Relaxed structures: P63/mmc RhTe(10-10) on Pmc21 AlGaN2(100) [wurtzite (11-20)]

5 cells of RhTe(10-10) on 4 of AlGaN2(100), with [0001] along [010]; the film is strained by +1.6% and −4.5% in the plane and +1.8% along its normal. The learned potential PET-MAD placed the film on the substrate, for up to three pairs of terminations. DFT then relaxed up to 6 Å on each side of the interface, with the rest of the substrate held and the rest of the film rigid, and the same atoms of each slab alone.

The interface (48 Al, 48 Ga, 96 N, 40 Rh and 40 Te atoms), relaxed in r2SCAN+rVV10:
272
Lattice="0 5.4351 0 -20.351 0 0 0 0 44.8" pbc="T T F"
N -19.735 0.947 6.633
N -14.648 0.947 6.633
N -9.56 0.947 6.633
N -4.472 0.947 6.633
N -17.193 4.485 6.633
N -12.105 4.485 6.633
N -7.017 4.485 6.633
N -1.929 4.485 6.633
Ga -17.927 0.736 6.813
Ga -12.839 0.736 6.813
Ga -7.752 0.736 6.813
Ga -2.664 0.736 6.813
Ga -15.383 4.695 6.813
Ga -10.296 4.695 6.813
Ga -5.208 4.695 6.813
Ga -0.12 4.695 6.813
Al -20.347 1.836 8.141
Al -15.259 1.836 8.141
Al -10.171 1.836 8.141
Al -5.084 1.836 8.141
Al -17.806 3.597 8.14
Al -12.718 3.597 8.14
Al -7.631 3.597 8.14
Al -2.543 3.597 8.14
N -17.148 1.845 8.166
N -12.06 1.845 8.166
N -6.972 1.845 8.166
N -1.884 1.845 8.166
N -19.695 3.588 8.167
N -14.607 3.588 8.167
N -9.519 3.588 8.167
N -4.431 3.588 8.167
N -19.772 0.953 9.743
N -14.685 0.953 9.743
N -9.597 0.953 9.743
N -4.509 0.953 9.743
N -17.229 4.481 9.742
N -12.142 4.481 9.742
N -7.054 4.481 9.742
N -1.966 4.481 9.742
Ga -17.81 0.906 9.766
Ga -12.723 0.906 9.766
Ga -7.635 0.906 9.766
Ga -2.547 0.906 9.766
Ga -15.268 4.528 9.767
Ga -10.18 4.528 9.767
Ga -5.092 4.528 9.767
Ga -0.004 4.528 9.767
N -17.157 1.85 11.316
Al -15.265 1.818 11.318
N -12.069 1.85 11.316
Al -10.177 1.818 11.318
N -6.981 1.85 11.316
Al -5.089 1.818 11.318
N -1.894 1.85 11.316
Al -0.002 1.818 11.318
N -19.702 3.585 11.316
Al -17.81 3.617 11.317
N -14.614 3.585 11.316
Al -12.722 3.617 11.317
N -9.526 3.585 11.316
Al -7.634 3.617 11.317
N -4.438 3.585 11.316
Al -2.546 3.617 11.317
N -19.77 0.944 12.885
Ga -17.809 0.915 12.885
N -14.683 0.944 12.885
Ga -12.721 0.915 12.885
N -9.595 0.944 12.885
Ga -7.634 0.915 12.885
N -4.507 0.944 12.885
Ga -2.546 0.915 12.885
N -17.227 4.491 12.885
Ga -15.265 4.52 12.885
N -12.139 4.491 12.885
Ga -10.178 4.52 12.885
N -7.051 4.491 12.885
Ga -5.09 4.52 12.885
N -1.963 4.491 12.885
Ga -0.002 4.52 12.885
Al -15.263 1.816 14.456
Al -10.176 1.816 14.456
Al -5.088 1.816 14.456
Al 0 1.816 14.456
N -17.152 1.854 14.456
N -12.064 1.854 14.456
N -6.976 1.854 14.456
N -1.889 1.854 14.456
N -19.696 3.581 14.456
Al -17.807 3.619 14.456
N -14.608 3.581 14.456
Al -12.719 3.619 14.456
N -9.52 3.581 14.456
Al -7.632 3.619 14.456
N -4.433 3.581 14.456
Al -2.544 3.619 14.456
N -19.77 0.944 16.027
Ga -17.809 0.915 16.027
N -14.683 0.944 16.027
Ga -12.721 0.915 16.027
N -9.595 0.944 16.027
Ga -7.634 0.915 16.027
N -4.507 0.944 16.027
Ga -2.546 0.915 16.027
N -17.227 4.491 16.027
Ga -15.265 4.52 16.027
N -12.139 4.491 16.027
Ga -10.178 4.52 16.027
N -7.051 4.491 16.027
Ga -5.09 4.52 16.027
N -1.963 4.491 16.027
Ga -0.002 4.52 16.027
Al -15.263 1.816 17.598
Al -10.176 1.816 17.598
Al -5.088 1.816 17.598
Al 0 1.816 17.598
N -17.152 1.854 17.598
N -12.064 1.854 17.598
N -6.976 1.854 17.598
N -1.889 1.854 17.598
N -19.696 3.581 17.598
Al -17.807 3.619 17.598
N -14.608 3.581 17.598
Al -12.719 3.619 17.598
N -9.52 3.581 17.598
Al -7.632 3.619 17.598
N -4.433 3.581 17.598
Al -2.544 3.619 17.598
Ga -7.639 0.898 19.144
N -4.492 0.936 19.149
Ga -17.802 0.922 19.187
N -14.687 0.933 19.159
Ga -12.725 0.906 19.155
N -9.592 0.929 19.166
Ga -2.538 0.924 19.185
N -19.764 0.95 19.163
N -17.232 4.492 19.188
Ga -15.27 4.515 19.166
N -12.135 4.49 19.157
Ga -10.179 4.508 19.18
N -7.043 4.484 19.159
Ga -5.083 4.52 19.166
N -1.957 4.498 19.186
Ga 0.001 4.531 19.156
Al -20.348 1.842 20.713
Al -15.263 1.808 20.725
N -12.071 1.838 20.711
Al -10.184 1.796 20.743
N -6.964 1.828 20.703
Al -5.073 1.817 20.699
N -19.698 3.61 20.734
N -14.614 3.576 20.723
Al -12.717 3.606 20.715
Al -7.633 3.585 20.71
N -4.424 3.585 20.735
N -17.16 1.85 20.781
N -1.884 1.864 20.77
Al -17.801 3.628 20.78
N -9.521 3.562 20.751
Al -2.541 3.635 20.776
Ga -7.649 0.84 22.214
N -4.474 0.937 22.247
N -14.682 0.91 22.286
Ga -12.716 0.9 22.295
N -9.575 0.896 22.303
N -19.764 0.977 22.28
Ga -15.262 4.497 22.323
N -12.116 4.487 22.275
N -7.016 4.452 22.257
Ga -5.069 4.524 22.316
Ga -0.033 4.564 22.265
Ga -17.81 0.917 22.39
Ga -2.526 0.949 22.39
N -17.226 4.495 22.386
Ga -10.157 4.479 22.372
N -1.98 4.518 22.388
Al -5.053 1.867 23.738
Al -12.775 3.52 23.74
N -6.921 1.765 23.752
Al -15.339 1.862 23.76
N -12.003 1.871 23.77
Al -0.044 1.918 23.77
N -14.588 3.508 23.816
N -19.672 3.639 23.824
Al -7.56 3.557 23.818
Al -10.156 1.803 23.873
N -1.846 1.951 23.925
N -9.396 3.511 23.872
N -4.48 3.586 23.9
N -17.181 1.863 23.966
Al -17.799 3.579 23.956
Al -2.591 3.634 24.003
Te -20.032 5.167 25.381
Te -7.384 0.665 25.496
Rh -5.899 4.068 25.622
Te -11.993 5.433 25.588
Te -3.858 0.481 25.695
Te -15.593 5.35 25.662
Rh -9.953 3.527 25.954
Rh -9.726 0.832 26.215
Rh -17.538 1.5 26.404
Rh -1.641 1.691 26.44
Rh -1.885 4.399 26.421
Rh -17.915 4.234 26.527
Rh -13.735 1.598 26.827
Rh -5.674 1.812 26.993
Rh -13.784 4.3 27.203
Te -7.707 3.403 27.491
Te -19.837 2.778 27.606
Te -15.866 2.892 27.798
Te -11.619 3.017 27.8
Te -3.579 3.049 27.848
Te -17.807 0.361 28.837
Te -1.516 0.403 28.837
Te -9.633 0.45 28.915
Te -5.638 0.38 29.091
Te -13.715 0.485 29.138
Rh -19.87 4.359 29.746
Rh -7.686 4.447 30.029
Rh -15.735 4.459 30.01
Rh -3.585 4.486 30.039
Rh -19.79 1.656 30.114
Rh -11.701 4.492 30.063
Rh -15.821 1.73 30.194
Rh -7.569 1.748 30.24
Rh -3.467 1.748 30.186
Rh -11.6 1.767 30.155
Te -17.785 3.112 31.282
Te -13.714 3.112 31.282
Te -9.644 3.112 31.282
Te -5.574 3.112 31.282
Te -1.504 3.112 31.282
Te -19.82 0.395 32.459
Te -15.749 0.395 32.459
Te -11.679 0.395 32.459
Te -7.609 0.395 32.459
Te -3.539 0.395 32.459
Rh -17.78 4.473 33.65
Rh -13.71 4.473 33.65
Rh -9.639 4.473 33.65
Rh -5.569 4.473 33.65
Rh -1.499 4.473 33.65
Rh -17.786 1.752 33.651
Rh -13.716 1.752 33.651
Rh -9.646 1.752 33.651
Rh -5.576 1.752 33.651
Rh -1.506 1.752 33.651
Te -19.819 3.112 34.773
Te -15.748 3.112 34.773
Te -11.678 3.112 34.773
Te -7.608 3.112 34.773
Te -3.538 3.112 34.773
Te -17.786 0.392 36.034
Te -13.716 0.392 36.034
Te -9.646 0.392 36.034
Te -5.576 0.392 36.034
Te -1.505 0.392 36.034
Rh -19.823 1.776 37.033
Rh -15.753 1.776 37.033
Rh -11.683 1.776 37.033
Rh -7.613 1.776 37.033
Rh -3.543 1.776 37.033
Rh -19.813 4.441 37.037
Rh -15.743 4.441 37.037
Rh -11.673 4.441 37.037
Rh -7.602 4.441 37.037
Rh -3.532 4.441 37.037
Te -17.787 3.11 38.297
Te -13.717 3.11 38.297
Te -9.646 3.11 38.297
Te -5.576 3.11 38.297
Te -1.506 3.11 38.297

The strained slab of P63/mmc RhTe(10-10) alone (40 Rh and 40 Te atoms), relaxed in r2SCAN+rVV10:
80
Lattice="0 5.4351 0 -20.351 0 0 0 0 25.92" pbc="T T F"
Te -19.898 0.142 6.625
Te -15.827 0.142 6.625
Te -11.757 0.142 6.625
Te -7.687 0.142 6.625
Te -3.617 0.142 6.625
Rh -17.86 1.492 7.842
Rh -13.79 1.492 7.842
Rh -9.72 1.491 7.842
Rh -5.65 1.491 7.842
Rh -1.579 1.491 7.842
Rh -17.864 4.228 7.843
Rh -13.794 4.228 7.843
Rh -9.724 4.228 7.843
Rh -5.654 4.228 7.843
Rh -1.583 4.228 7.843
Te -19.897 2.86 8.837
Te -15.827 2.86 8.837
Te -11.757 2.86 8.837
Te -7.687 2.86 8.837
Te -3.617 2.86 8.837
Te -17.862 0.143 10.073
Te -13.792 0.143 10.073
Te -9.722 0.143 10.073
Te -5.652 0.143 10.073
Te -1.581 0.143 10.073
Rh -19.899 1.502 11.201
Rh -15.828 1.502 11.201
Rh -11.757 1.502 11.201
Rh -7.688 1.502 11.201
Rh -3.618 1.502 11.201
Rh -19.896 4.22 11.195
Rh -15.827 4.22 11.195
Rh -11.757 4.219 11.194
Rh -7.686 4.219 11.195
Rh -3.616 4.219 11.194
Te -17.862 2.861 12.366
Te -13.792 2.861 12.366
Te -9.722 2.861 12.366
Te -5.652 2.861 12.366
Te -1.581 2.861 12.366
Te -19.897 0.143 13.543
Te -15.827 0.143 13.543
Te -11.757 0.143 13.543
Te -7.687 0.143 13.543
Te -3.616 0.143 13.543
Rh -17.864 1.5 14.735
Rh -13.794 1.5 14.735
Rh -9.724 1.5 14.735
Rh -5.654 1.5 14.735
Rh -1.583 1.5 14.735
Rh -17.858 4.221 14.733
Rh -13.787 4.221 14.733
Rh -9.717 4.221 14.733
Rh -5.647 4.221 14.733
Rh -1.577 4.221 14.733
Te -19.896 2.861 15.856
Te -15.826 2.861 15.856
Te -11.756 2.861 15.856
Te -7.686 2.861 15.856
Te -3.615 2.861 15.856
Te -17.864 0.141 17.118
Te -13.794 0.141 17.118
Te -9.724 0.141 17.118
Te -5.653 0.141 17.118
Te -1.583 0.141 17.118
Rh -19.901 1.525 18.117
Rh -15.831 1.525 18.117
Rh -11.761 1.525 18.117
Rh -7.691 1.525 18.117
Rh -3.62 1.525 18.117
Rh -19.891 4.19 18.12
Rh -15.82 4.19 18.12
Rh -11.75 4.19 18.12
Rh -7.68 4.19 18.12
Rh -3.61 4.19 18.12
Te -17.864 2.858 19.38
Te -13.794 2.858 19.38
Te -9.724 2.858 19.38
Te -5.654 2.858 19.38
Te -1.584 2.858 19.38

The interface (48 Al, 48 Ga, 96 N, 40 Rh and 40 Te atoms), relaxed in r2SCAN+rVV10:
272
Lattice="0 5.4351 0 -20.351 0 0 0 0 44.8" pbc="T T F"
N -17.117 1.844 6.595
N -12.029 1.844 6.595
N -6.941 1.844 6.595
N -1.853 1.844 6.595
N -19.662 3.591 6.595
N -14.574 3.591 6.595
N -9.486 3.591 6.595
N -4.398 3.591 6.595
Al -15.357 1.993 6.806
Al -10.269 1.993 6.806
Al -5.181 1.993 6.806
Al -0.094 1.993 6.806
Al -17.902 3.441 6.81
Al -12.814 3.441 6.81
Al -7.726 3.441 6.81
Al -2.639 3.441 6.81
Ga -17.797 0.9 8.111
Ga -12.71 0.9 8.111
Ga -7.622 0.9 8.111
Ga -2.534 0.9 8.111
Ga -20.341 4.534 8.112
Ga -15.253 4.534 8.112
Ga -10.166 4.534 8.112
Ga -5.078 4.534 8.112
N -19.754 0.937 8.163
N -14.666 0.937 8.163
N -9.578 0.937 8.163
N -4.49 0.937 8.163
N -17.211 4.497 8.164
N -12.123 4.497 8.164
N -7.035 4.497 8.164
N -1.947 4.497 8.164
N -17.156 1.841 9.729
N -12.069 1.841 9.729
N -6.981 1.841 9.729
N -1.893 1.841 9.729
N -19.701 3.593 9.729
N -14.613 3.593 9.729
N -9.526 3.593 9.729
N -4.438 3.593 9.729
Al -20.348 1.819 9.753
Al -15.261 1.819 9.753
Al -10.173 1.819 9.753
Al -5.085 1.819 9.753
Al -17.805 3.615 9.754
Al -12.718 3.615 9.754
Al -7.63 3.615 9.754
Al -2.542 3.615 9.754
N -19.763 0.94 11.306
Ga -17.804 0.913 11.303
N -14.675 0.94 11.306
Ga -12.716 0.913 11.303
N -9.587 0.94 11.306
Ga -7.629 0.913 11.303
N -4.5 0.94 11.306
Ga -2.541 0.913 11.303
Ga -20.348 4.521 11.303
N -17.219 4.494 11.307
Ga -15.26 4.521 11.303
N -12.131 4.494 11.307
Ga -10.172 4.521 11.303
N -7.043 4.494 11.307
Ga -5.084 4.521 11.303
N -1.955 4.494 11.307
Al -15.263 1.816 12.871
Al -10.176 1.816 12.871
Al -5.088 1.816 12.871
Al 0 1.816 12.871
N -17.152 1.854 12.871
N -12.064 1.854 12.871
N -6.976 1.854 12.871
N -1.889 1.854 12.871
N -19.696 3.581 12.871
Al -17.807 3.619 12.871
N -14.608 3.581 12.871
Al -12.719 3.619 12.871
N -9.52 3.581 12.871
Al -7.632 3.619 12.871
N -4.433 3.581 12.871
Al -2.544 3.619 12.871
N -19.77 0.944 14.442
Ga -17.809 0.915 14.442
N -14.683 0.944 14.442
Ga -12.721 0.915 14.442
N -9.595 0.944 14.442
Ga -7.634 0.915 14.442
N -4.507 0.944 14.442
Ga -2.546 0.915 14.442
N -17.227 4.491 14.442
Ga -15.265 4.52 14.442
N -12.139 4.491 14.442
Ga -10.178 4.52 14.442
N -7.051 4.491 14.442
Ga -5.09 4.52 14.442
N -1.963 4.491 14.442
Ga -0.002 4.52 14.442
Al -15.263 1.816 16.013
Al -10.176 1.816 16.013
Al -5.088 1.816 16.013
Al 0 1.816 16.013
N -17.152 1.854 16.013
N -12.064 1.854 16.013
N -6.976 1.854 16.013
N -1.889 1.854 16.013
N -19.696 3.581 16.013
Al -17.807 3.619 16.013
N -14.608 3.581 16.013
Al -12.719 3.619 16.013
N -9.52 3.581 16.013
Al -7.632 3.619 16.013
N -4.433 3.581 16.013
Al -2.544 3.619 16.013
N -19.77 0.944 17.584
Ga -17.809 0.915 17.584
N -14.683 0.944 17.584
Ga -12.721 0.915 17.584
N -9.595 0.944 17.584
Ga -7.634 0.915 17.584
N -4.507 0.944 17.584
Ga -2.546 0.915 17.584
N -17.227 4.491 17.584
Ga -15.265 4.52 17.584
N -12.139 4.491 17.584
Ga -10.178 4.52 17.584
N -7.051 4.491 17.584
Ga -5.09 4.52 17.584
N -1.963 4.491 17.584
Ga -0.002 4.52 17.584
Al -15.267 1.823 19.14
Al -10.182 1.813 19.147
Al 0 1.818 19.146
N -6.977 1.85 19.142
N -19.697 3.582 19.139
N -14.608 3.588 19.145
N -9.527 3.579 19.15
Al -7.633 3.614 19.144
Al -2.552 3.617 19.148
N -17.156 1.849 19.167
N -12.074 1.844 19.171
Al -5.088 1.818 19.17
N -1.894 1.851 19.152
Al -17.808 3.618 19.161
Al -12.716 3.618 19.168
N -4.44 3.592 19.172
N -19.766 0.938 20.694
N -14.678 0.948 20.699
N -9.597 0.931 20.694
Ga -7.633 0.911 20.705
Ga -2.556 0.907 20.712
Ga -20.345 4.524 20.698
N -17.227 4.494 20.732
Ga -15.275 4.536 20.694
Ga -10.176 4.513 20.724
N -7.051 4.494 20.693
N -1.957 4.492 20.709
Ga -17.814 0.918 20.76
Ga -12.72 0.904 20.754
N -4.506 0.954 20.756
N -12.136 4.479 20.755
Ga -5.096 4.527 20.764
Al -15.285 1.847 22.227
N -19.692 3.564 22.247
Al -20.329 1.799 22.285
Al -10.184 1.79 22.272
N -1.873 1.841 22.281
N -17.151 1.862 22.347
N -6.97 1.862 22.259
N -9.52 3.548 22.29
Al -17.805 3.624 22.334
N -14.602 3.602 22.256
Al -7.628 3.621 22.269
Al -2.55 3.599 22.252
N -12.074 1.833 22.356
Al -5.087 1.834 22.363
Al -12.721 3.604 22.351
N -4.418 3.599 22.356
N -9.574 0.841 23.739
Ga -7.698 0.847 23.749
N -6.987 4.549 23.735
N -19.731 0.901 23.775
N -14.639 0.943 23.752
Ga -2.588 0.898 23.806
Ga -10.234 4.521 23.811
N -1.904 4.504 23.806
Ga -20.324 4.59 23.751
Ga -15.333 4.576 23.757
Ga -12.705 0.828 23.929
N -4.466 0.968 23.919
N -17.19 4.533 23.858
N -12.156 4.466 23.925
Ga -5.1 4.612 23.938
Ga -17.826 0.885 23.968
Te -14.969 2.387 25.371
Te -2.523 3.164 25.463
Te -10.65 2.417 25.584
Te -6.969 2.711 25.59
Te -19.177 3.031 25.642
Rh -12.632 4.02 26.328
Rh -4.894 1.278 26.378
Rh -17.128 1.57 26.433
Rh -4.743 3.99 26.406
Rh -12.925 1.313 26.515
Rh -17.109 4.294 26.53
Rh -0.718 1.567 26.68
Rh -8.915 4.056 26.729
Rh -0.725 4.285 27.008
Rh -8.799 1.339 27.073
Te -14.95 5.403 27.601
Te -19.006 0.225 27.74
Te -2.846 0.208 27.686
Te -6.724 5.386 27.685
Te -10.934 5.408 27.755
Te -4.806 2.667 28.819
Te -16.995 2.933 28.841
Te -12.941 2.886 28.789
Te -0.744 2.72 29.027
Te -8.863 2.895 29.071
Rh -15.001 1.45 29.819
Rh -6.876 1.408 30.023
Rh -10.899 1.486 30.012
Rh -19.083 4.196 30.031
Rh -2.762 4.157 29.972
Rh -2.793 1.436 30.107
Rh -18.995 1.488 30.089
Rh -6.739 4.129 30.062
Rh -14.947 4.176 30.076
Rh -10.947 4.192 30.129
Te -17.012 0.102 31.229
Te -12.942 0.102 31.229
Te -8.872 0.102 31.229
Te -4.801 0.102 31.229
Te -0.731 0.102 31.229
Te -19.047 2.82 32.406
Te -14.977 2.82 32.406
Te -10.907 2.82 32.406
Te -6.837 2.82 32.406
Te -2.766 2.82 32.406
Rh -17.007 1.462 33.596
Rh -12.937 1.462 33.596
Rh -8.867 1.462 33.596
Rh -4.797 1.462 33.596
Rh -0.727 1.462 33.596
Rh -17.014 4.176 33.598
Rh -12.944 4.176 33.598
Rh -8.874 4.176 33.598
Rh -4.803 4.176 33.598
Rh -0.733 4.176 33.598
Te -19.046 0.102 34.719
Te -14.976 0.102 34.719
Te -10.906 0.102 34.719
Te -6.836 0.102 34.719
Te -2.765 0.102 34.719
Te -17.014 2.817 35.981
Te -12.944 2.817 35.981
Te -8.874 2.817 35.981
Te -4.803 2.817 35.981
Te -0.733 2.817 35.981
Rh -19.041 1.431 36.984
Rh -14.97 1.431 36.984
Rh -10.9 1.431 36.984
Rh -6.83 1.431 36.984
Rh -2.76 1.431 36.984
Rh -19.051 4.201 36.98
Rh -14.981 4.201 36.98
Rh -10.911 4.201 36.98
Rh -6.84 4.201 36.98
Rh -2.77 4.201 36.98
Te -17.014 0.099 38.243
Te -12.944 0.099 38.243
Te -8.874 0.099 38.243
Te -4.804 0.099 38.243
Te -0.734 0.099 38.243
